Relaxed crystal structures

Ba3Sc2H6O3 (R-3c), relaxed in r2SCAN:
{"group": "R-3c", "cell": {"a": 10.284, "c": 13.3}, "sites": [["Ba", "18e", 0.3259, 0, 0.25], ["Sc", "12c", 0, 0, 0.1496], ["O", "18e", 0.8461, 0, 0.25], ["H", "36f", 0.004, 0.177, 0.078]]}

Cs3Sc2H9 (R-3c), relaxed in r2SCAN:
{"group": "R-3c", "cell": {"a": 11.444, "c": 14.364}, "sites": [["Cs", "18e", 0.3431, 0, 0.25], ["Sc", "12c", 0, 0, 0.1433], ["H", "18e", 0.8842, 0, 0.25], ["H", "36f", -0.0056, 0.1552, 0.0935]]}

Li9N2Br3 (R-3c), relaxed in r2SCAN:
{"group": "R-3c", "cell": {"a": 10.862, "c": 13.822}, "sites": [["Br", "18e", 0.3229, 0, 0.25], ["N", "12c", 0, 0, 0.1428], ["Li", "18e", 0.8811, 0, 0.25], ["Li", "36f", -0.0342, 0.1336, 0.0879]]}

Cs3Ir2H9 (R-3c), relaxed in r2SCAN:
{"group": "R-3c", "cell": {"a": 10.533, "c": 16.408}, "sites": [["Cs", "18e", 0.3403, 0, 0.25], ["Ir", "12c", 0, 0, 0.173], ["H", "18e", 0.8705, 0, 0.25], ["H", "36f", -0.0012, 0.1134, 0.1077]]}

K3Ir2H9 (R-3c), relaxed in r2SCAN:
{"group": "R-3c", "cell": {"a": 9.534, "c": 15.637}, "sites": [["K", "18e", 0.3394, 0, 0.25], ["Ir", "12c", 0, 0, 0.1695], ["H", "18e", 0.8567, 0, 0.25], ["H", "36f", -0.0012, 0.1251, 0.101]]}

Na3BO3 (R-3c), relaxed in r2SCAN:
{"group": "R-3c", "cell": {"a": 8.438, "c": 17.133}, "sites": [["Na", "18e", 0.3712, 0, 0.25], ["B", "12c", 0, 0, 0.1533], ["Na", "18e", 0.7464, 0, 0.25], ["O", "36f", 0.1492, -0.0277, 0.1546]]}

Cs3BO3 (R-3c), relaxed in r2SCAN:
{"group": "R-3c", "cell": {"a": 10.479, "c": 21.53}, "sites": [["Cs", "18e", 0.4033, 0, 0.25], ["B", "12c", 0, 0, 0.1409], ["Cs", "18e", 0.7742, 0, 0.25], ["O", "36f", 0.1394, 0.0129, 0.1419]]}

K3Na3(BO3)2 (R-3c), relaxed in r2SCAN0:
{"group": "R-3c", "cell": {"a": 9.028, "c": 17.248}, "sites": [["K", "18e", 0.3769, 0, 0.25], ["B", "12c", 0, 0, 0.1482], ["Na", "18e", 0.769, 0, 0.25], ["O", "36f", 0.1554, 0.0046, 0.1502]]}

Cs3BS3 (R-3c), relaxed in r2SCAN0:
{"group": "R-3c", "cell": {"a": 12.235, "c": 24.074}, "sites": [["Cs", "18e", 0.3773, 0, 0.25], ["B", "12c", 0, 0, 0.1419], ["Cs", "18e", 0.7792, 0, 0.25], ["S", "36f", 0.1531, 0.0071, 0.1427]]}

Cs3BS3 (R-3c), relaxed in r2SCAN:
{"group": "R-3c", "cell": {"a": 12.274, "c": 24.102}, "sites": [["Cs", "18e", 0.3772, 0, 0.25], ["B", "12c", 0, 0, 0.1417], ["Cs", "18e", 0.7794, 0, 0.25], ["S", "36f", 0.1532, 0.0071, 0.1426]]}

Cs3AsO3 (R-3c), relaxed in r2SCAN0:
{"group": "R-3c", "cell": {"a": 10.766, "c": 22.637}, "sites": [["Cs", "18e", 0.3915, 0, 0.25], ["As", "12c", 0, 0, 0.1273], ["Cs", "18e", 0.7667, 0, 0.25], ["O", "36f", 0.1431, -0.0096, 0.159]]}

Cs3BSe3 (R-3c), relaxed in r2SCAN:
{"group": "R-3c", "cell": {"a": 12.787, "c": 24.819}, "sites": [["Cs", "18e", 0.3757, 0, 0.25], ["B", "12c", 0, 0, 0.1413], ["Cs", "18e", 0.7826, 0, 0.25], ["Se", "36f", 0.1576, 0.0068, 0.1419]]}

Rb3BO3 (R-3c), relaxed in r2SCAN:
{"group": "R-3c", "cell": {"a": 9.92, "c": 19.969}, "sites": [["Rb", "18e", 0.3862, 0, 0.25], ["B", "12c", 0, 0, 0.1429], ["Rb", "18e", 0.7673, 0, 0.25], ["O", "36f", 0.1434, 0.0052, 0.1441]]}

Rb3BO3 (Cmcm), relaxed in r2SCAN:
{"group": "Cmcm", "cell": {"a": 4.164, "b": 12.821, "c": 11.786}, "sites": [["Rb", "4c", 0, 0.0764, 0.25], ["Rb", "8f", 0, 0.3446, 0.0814], ["B", "4c", 0, 0.7537, 0.25], ["O", "4c", 0, 0.8624, 0.25], ["O", "8f", 0, 0.3, 0.6474]]}

Rb3BO3 (P21/c), relaxed in r2SCAN:
{"group": "P2_1/c", "cell": {"a": 6.727, "b": 9.436, "c": 10.744, "beta": 127.92}, "sites": [["Rb", "4e", 0.1518, 0.2202, 0.3014], ["Rb", "4e", 0.2708, 0.6045, 0.065], ["Rb", "4e", 0.2908, 0.0027, 0.0456], ["B", "4e", 0.4116, 0.6811, 0.8378], ["O", "4e", 0.2477, 0.5657, 0.7788], ["O", "4e", 0.3686, 0.7037, 0.3993], ["O", "4e", 0.381, 0.182, 0.6625]]}

Rb3BO3 (P21/c), relaxed in r2SCAN:
{"group": "P2_1/c", "cell": {"a": 8.824, "b": 5.537, "c": 11.065, "beta": 102.11}, "sites": [["Rb", "4e", 0.0233, 0.2235, 0.3516], ["Rb", "4e", 0.2608, 0.6281, 0.4859], ["Rb", "4e", 0.4095, 0.0319, 0.3139], ["B", "4e", 0.2335, 0.1282, 0.626], ["O", "4e", 0.1075, 0.2822, 0.6207], ["O", "4e", 0.2778, 0.967, 0.7245], ["O", "4e", 0.3175, 0.1359, 0.5325]]}
